Relaxed structures from a DFT study of MoO(N(CH3)2) adsorbed on Mo(321)

They can include metastable forms and reference structures, such as a clean host or a free molecule. Learned potentials proposed many of the starting structures, and made any amorphous part.

A slab (C2H6Mo67NO), relaxed in rev-vdW-DF2 with the first 30 atoms held:
77
Lattice="9.9571 0 0 -1.9914 11.1768 0 0 0 25" pbc="T T F"
Mo 0 0 6
Mo 7.966 1.863 6
Mo 5.974 3.726 6
Mo 3.983 5.588 6
Mo 1.991 7.451 6
Mo 0 9.314 6
Mo 2.987 0.532 6.841
Mo 0.996 2.395 6.841
Mo 8.961 4.258 6.841
Mo 6.97 6.121 6.841
Mo 4.978 7.983 6.841
Mo 2.987 9.846 6.841
Mo 5.974 1.065 7.683
Mo 3.983 2.927 7.683
Mo 1.991 4.79 7.683
Mo 0 6.653 7.683
Mo 7.966 8.516 7.683
Mo 5.974 10.379 7.683
Mo 8.961 1.597 8.525
Mo 6.97 3.46 8.525
Mo 4.978 5.322 8.525
Mo 2.987 7.185 8.525
Mo 0.996 9.048 8.525
Mo -0.996 10.911 8.525
Mo 3.983 0.266 9.366
Mo 1.991 2.129 9.366
Mo 0 3.992 9.366
Mo 7.966 5.854 9.366
Mo 5.974 7.717 9.366
Mo 3.983 9.58 9.366
Mo 6.982 0.798 10.232
Mo 4.999 2.657 10.215
Mo 3.006 4.518 10.215
Mo 1.019 6.375 10.215
Mo -0.983 8.242 10.216
Mo 6.973 10.103 10.171
Mo 0.03 1.299 11.057
Mo 8.012 3.178 11.069
Mo 6.018 5.031 11.075
Mo 4.027 6.901 11.073
Mo 2.025 8.758 11.066
Mo 0.033 10.636 11.062
Mo 3.026 1.832 11.92
Mo 1.038 3.687 11.924
Mo -0.951 5.567 11.902
Mo 6.997 7.438 11.921
Mo 5 9.31 11.865
Mo 3.025 11.152 11.895
Mo 7.959 0.523 12.742
Mo 7.964 9.869 12.702
Mo 5.978 2.398 12.785
Mo 4.01 4.249 12.754
Mo 2.01 6.113 12.769
Mo 0.046 7.958 12.815
Mo 8.927 2.974 13.482
Mo 6.947 4.804 13.497
Mo 4.962 6.698 13.486
Mo 3.001 8.509 13.498
Mo 0.978 10.374 13.533
Mo 0.956 1.102 13.672
Mo 3.977 1.587 14.231
Mo 2.003 3.477 14.228
Mo 3.969 10.847 14.212
Mo -0.03 5.316 14.251
Mo 8.021 7.142 14.292
Mo 5.939 9.045 14.333
Mo -1.133 9.842 14.964
O 7.381 8.532 15.664
N 0.636 0.61 15.835
H 8.468 0.574 15.79
H 2.671 0.738 16.443
C 9.284 0.902 16.449
H 9.173 1.992 16.617
C 1.667 1.022 16.801
H 1.637 2.12 16.963
H 9.188 0.387 17.425
H 1.503 0.534 17.782

A slab (C2H6Mo67NO), relaxed in rev-vdW-DF2 with the first 30 atoms held:
77
Lattice="9.9571 0 0 -1.9914 11.1768 0 0 0 25" pbc="T T F"
Mo 0 0 6
Mo 7.966 1.863 6
Mo 5.974 3.726 6
Mo 3.983 5.588 6
Mo 1.991 7.451 6
Mo 0 9.314 6
Mo 2.987 0.532 6.841
Mo 0.996 2.395 6.841
Mo 8.961 4.258 6.841
Mo 6.97 6.121 6.841
Mo 4.978 7.983 6.841
Mo 2.987 9.846 6.841
Mo 5.974 1.065 7.683
Mo 3.983 2.927 7.683
Mo 1.991 4.79 7.683
Mo 0 6.653 7.683
Mo 7.966 8.516 7.683
Mo 5.974 10.379 7.683
Mo 8.961 1.597 8.525
Mo 6.97 3.46 8.525
Mo 4.978 5.322 8.525
Mo 2.987 7.185 8.525
Mo 0.996 9.048 8.525
Mo -0.996 10.911 8.525
Mo 3.983 0.266 9.366
Mo 1.991 2.129 9.366
Mo 0 3.992 9.366
Mo 7.966 5.854 9.366
Mo 5.974 7.717 9.366
Mo 3.983 9.58 9.366
Mo 6.984 0.8 10.215
Mo 4.998 2.655 10.213
Mo 3.004 4.52 10.216
Mo 1.014 6.384 10.219
Mo -0.98 8.241 10.221
Mo 6.979 10.104 10.187
Mo 0.048 10.616 11.046
Mo 0.038 1.307 11.068
Mo 8.011 3.169 11.059
Mo 6.011 5.036 11.065
Mo 4.022 6.897 11.068
Mo 2.019 8.775 11.078
Mo 3.026 1.82 11.913
Mo 1.028 3.703 11.904
Mo -0.958 5.564 11.91
Mo 6.998 7.446 11.918
Mo 4.999 9.316 11.864
Mo 3.02 11.167 11.914
Mo 7.982 9.845 12.742
Mo 7.965 0.507 12.757
Mo 5.984 2.423 12.771
Mo 3.989 4.242 12.754
Mo 2.005 6.114 12.775
Mo 0.051 7.972 12.823
Mo 0.954 1.073 13.506
Mo 8.924 2.953 13.489
Mo 6.922 4.785 13.496
Mo 4.964 6.667 13.473
Mo 3.04 8.526 13.463
Mo 0.994 10.371 13.629
Mo 3.996 1.63 14.229
Mo 1.956 3.441 14.205
Mo 4.034 10.909 14.23
Mo -0.039 5.29 14.251
Mo 7.992 7.129 14.282
Mo 5.909 9.073 14.339
Mo -1.151 9.539 15.077
O 7.254 8.472 15.714
N 0.709 10.183 15.816
H 1.566 8.233 15.879
H 1.965 0.941 16.306
C 1.513 9.143 16.494
C 2.691 0.199 16.674
H 3.705 0.672 16.692
H 2.542 9.512 16.676
H 1.067 8.881 17.474
H 0.451 11.119 17.722

A slab (C2H6Mo67NO), relaxed in rev-vdW-DF2 with the first 30 atoms held:
77
Lattice="9.9571 0 0 -1.9914 11.1768 0 0 0 25" pbc="T T F"
Mo 0 0 6
Mo 7.966 1.863 6
Mo 5.974 3.726 6
Mo 3.983 5.588 6
Mo 1.991 7.451 6
Mo 0 9.314 6
Mo 2.987 0.532 6.841
Mo 0.996 2.395 6.841
Mo 8.961 4.258 6.841
Mo 6.97 6.121 6.841
Mo 4.978 7.983 6.841
Mo 2.987 9.846 6.841
Mo 5.974 1.065 7.683
Mo 3.983 2.927 7.683
Mo 1.991 4.79 7.683
Mo 0 6.653 7.683
Mo 7.966 8.516 7.683
Mo 5.974 10.379 7.683
Mo 8.961 1.597 8.525
Mo 6.97 3.46 8.525
Mo 4.978 5.322 8.525
Mo 2.987 7.185 8.525
Mo 0.996 9.048 8.525
Mo -0.996 10.911 8.525
Mo 3.983 0.266 9.366
Mo 1.991 2.129 9.366
Mo 0 3.992 9.366
Mo 7.966 5.854 9.366
Mo 5.974 7.717 9.366
Mo 3.983 9.58 9.366
Mo 6.984 0.8 10.216
Mo 4.997 2.655 10.213
Mo 3.004 4.52 10.216
Mo 1.014 6.383 10.219
Mo -0.98 8.24 10.221
Mo 6.979 10.104 10.187
Mo 0.047 10.616 11.046
Mo 0.038 1.307 11.068
Mo 8.011 3.169 11.059
Mo 6.011 5.035 11.065
Mo 4.022 6.897 11.068
Mo 2.019 8.775 11.078
Mo 3.025 1.819 11.913
Mo 1.028 3.702 11.904
Mo -0.958 5.563 11.91
Mo 6.998 7.446 11.918
Mo 4.999 9.316 11.864
Mo 3.02 11.167 11.914
Mo 7.982 9.845 12.742
Mo 7.965 0.506 12.757
Mo 5.984 2.423 12.771
Mo 3.989 4.241 12.755
Mo 2.005 6.114 12.775
Mo 0.051 7.971 12.822
Mo 0.954 1.072 13.507
Mo 8.924 2.953 13.49
Mo 6.922 4.785 13.496
Mo 4.964 6.667 13.472
Mo 3.04 8.526 13.462
Mo 0.993 10.371 13.628
Mo 3.996 1.629 14.229
Mo 1.957 3.44 14.206
Mo 4.033 10.908 14.23
Mo -0.039 5.289 14.25
Mo 7.992 7.129 14.282
Mo 5.908 9.073 14.339
Mo -1.151 9.537 15.076
O 7.252 8.473 15.715
N 0.712 10.172 15.817
H 1.55 8.214 15.871
H 1.976 0.929 16.321
C 1.512 9.125 16.487
C 2.699 0.181 16.683
H 3.715 0.651 16.707
H 2.548 9.482 16.658
H 1.074 8.868 17.471
H 0.457 11.094 17.729

A slab (C2H6Mo67NO), relaxed in rev-vdW-DF2 with the first 30 atoms held:
77
Lattice="9.9571 0 0 -1.9914 11.1768 0 0 0 25" pbc="T T F"
Mo 0 0 6
Mo 7.966 1.863 6
Mo 5.974 3.726 6
Mo 3.983 5.588 6
Mo 1.991 7.451 6
Mo 0 9.314 6
Mo 2.987 0.532 6.841
Mo 0.996 2.395 6.841
Mo 8.961 4.258 6.841
Mo 6.97 6.121 6.841
Mo 4.978 7.983 6.841
Mo 2.987 9.846 6.841
Mo 5.974 1.065 7.683
Mo 3.983 2.927 7.683
Mo 1.991 4.79 7.683
Mo 0 6.653 7.683
Mo 7.966 8.516 7.683
Mo 5.974 10.379 7.683
Mo 8.961 1.597 8.525
Mo 6.97 3.46 8.525
Mo 4.978 5.322 8.525
Mo 2.987 7.185 8.525
Mo 0.996 9.048 8.525
Mo -0.996 10.911 8.525
Mo 3.983 0.266 9.366
Mo 1.991 2.129 9.366
Mo 0 3.992 9.366
Mo 7.966 5.854 9.366
Mo 5.974 7.717 9.366
Mo 3.983 9.58 9.366
Mo 6.991 0.797 10.227
Mo 4.999 2.659 10.21
Mo 3.004 4.514 10.211
Mo 1.011 6.372 10.207
Mo -0.97 8.246 10.216
Mo 6.983 10.106 10.188
Mo 0.043 1.291 11.074
Mo 8.017 3.17 11.07
Mo 6.018 5.026 11.074
Mo 4.022 6.895 11.06
Mo 2.028 8.757 11.066
Mo 0.023 10.63 11.073
Mo 3.024 1.833 11.926
Mo 1.024 3.673 11.932
Mo -0.96 5.572 11.932
Mo 6.993 7.44 11.877
Mo 5.004 9.302 11.891
Mo 3.041 11.172 11.878
Mo 7.996 0.545 12.747
Mo 2.044 6.086 12.745
Mo 5.987 2.398 12.778
Mo 4.016 4.242 12.761
Mo 0.099 7.933 12.778
Mo 7.975 9.844 12.764
Mo 8.973 2.947 13.497
Mo 6.949 4.789 13.487
Mo 4.933 6.676 13.503
Mo 2.999 8.526 13.482
Mo 1.018 10.385 13.507
Mo 0.97 1.06 13.728
Mo 3.993 1.575 14.241
Mo 1.974 3.465 14.231
Mo 3.95 10.895 14.193
Mo 0.027 5.411 14.252
Mo 7.756 7.204 14.252
Mo 5.939 9.03 14.262
O -0.305 7.462 14.947
Mo -0.889 9.511 14.985
H 8.515 0.162 15.759
N 0.681 0.262 15.809
H 2.716 0.427 16.428
C 9.322 0.461 16.447
H 9.171 1.531 16.692
C 1.704 0.647 16.806
H 1.638 1.73 17.03
H 7.252 11.05 17.381
H 1.558 0.093 17.754

A slab (C2H6Mo67NO), relaxed in rev-vdW-DF2 with the first 30 atoms held:
77
Lattice="9.9571 0 0 -1.9914 11.1768 0 0 0 25" pbc="T T F"
Mo 0 0 6
Mo 7.966 1.863 6
Mo 5.974 3.726 6
Mo 3.983 5.588 6
Mo 1.991 7.451 6
Mo 0 9.314 6
Mo 2.987 0.532 6.841
Mo 0.996 2.395 6.841
Mo 8.961 4.258 6.841
Mo 6.97 6.121 6.841
Mo 4.978 7.983 6.841
Mo 2.987 9.846 6.841
Mo 5.974 1.065 7.683
Mo 3.983 2.927 7.683
Mo 1.991 4.79 7.683
Mo 0 6.653 7.683
Mo 7.966 8.516 7.683
Mo 5.974 10.379 7.683
Mo 8.961 1.597 8.525
Mo 6.97 3.46 8.525
Mo 4.978 5.322 8.525
Mo 2.987 7.185 8.525
Mo 0.996 9.048 8.525
Mo -0.996 10.911 8.525
Mo 3.983 0.266 9.366
Mo 1.991 2.129 9.366
Mo 0 3.992 9.366
Mo 7.966 5.854 9.366
Mo 5.974 7.717 9.366
Mo 3.983 9.58 9.366
Mo 6.989 0.783 10.211
Mo 4.996 2.655 10.22
Mo 2.998 4.512 10.183
Mo 1.011 6.38 10.225
Mo -0.977 8.244 10.213
Mo 6.987 10.102 10.214
Mo 0.038 1.308 11.069
Mo 8.007 3.17 11.07
Mo 5.997 5.046 11.084
Mo 4.022 6.887 11.063
Mo 2.034 8.765 11.065
Mo 0.039 10.615 11.07
Mo 3.016 1.834 11.882
Mo 1.024 3.709 11.89
Mo -0.955 5.564 11.888
Mo 7.013 7.417 11.92
Mo 5.017 9.277 11.912
Mo 3.011 11.156 11.921
Mo 3.976 4.255 12.744
Mo 2.009 6.125 12.731
Mo 7.991 0.525 12.763
Mo 6.001 2.367 12.75
Mo 0.015 7.977 12.778
Mo 7.998 9.84 12.757
Mo 1.024 1.087 13.488
Mo 8.949 2.917 13.493
Mo 6.943 4.763 13.549
Mo 2.959 8.55 13.479
Mo 0.96 10.393 13.502
Mo 4.948 6.699 13.666
Mo 1.969 3.468 14.21
Mo -0.041 5.292 14.191
Mo 7.973 7.174 14.227
Mo 5.973 9.053 14.221
Mo 3.97 10.866 14.235
Mo 4.031 1.588 14.347
Mo 4.908 4.141 15.103
H 2.419 6.109 15.692
N 4.542 6.11 15.787
O 4.887 2.416 15.907
C 3.223 6.423 16.373
H 6.565 6.18 16.466
H 3.13 7.516 16.537
C 5.559 6.488 16.794
H 5.559 7.586 16.947
H 3.094 5.913 17.348
H 5.343 6.01 17.769
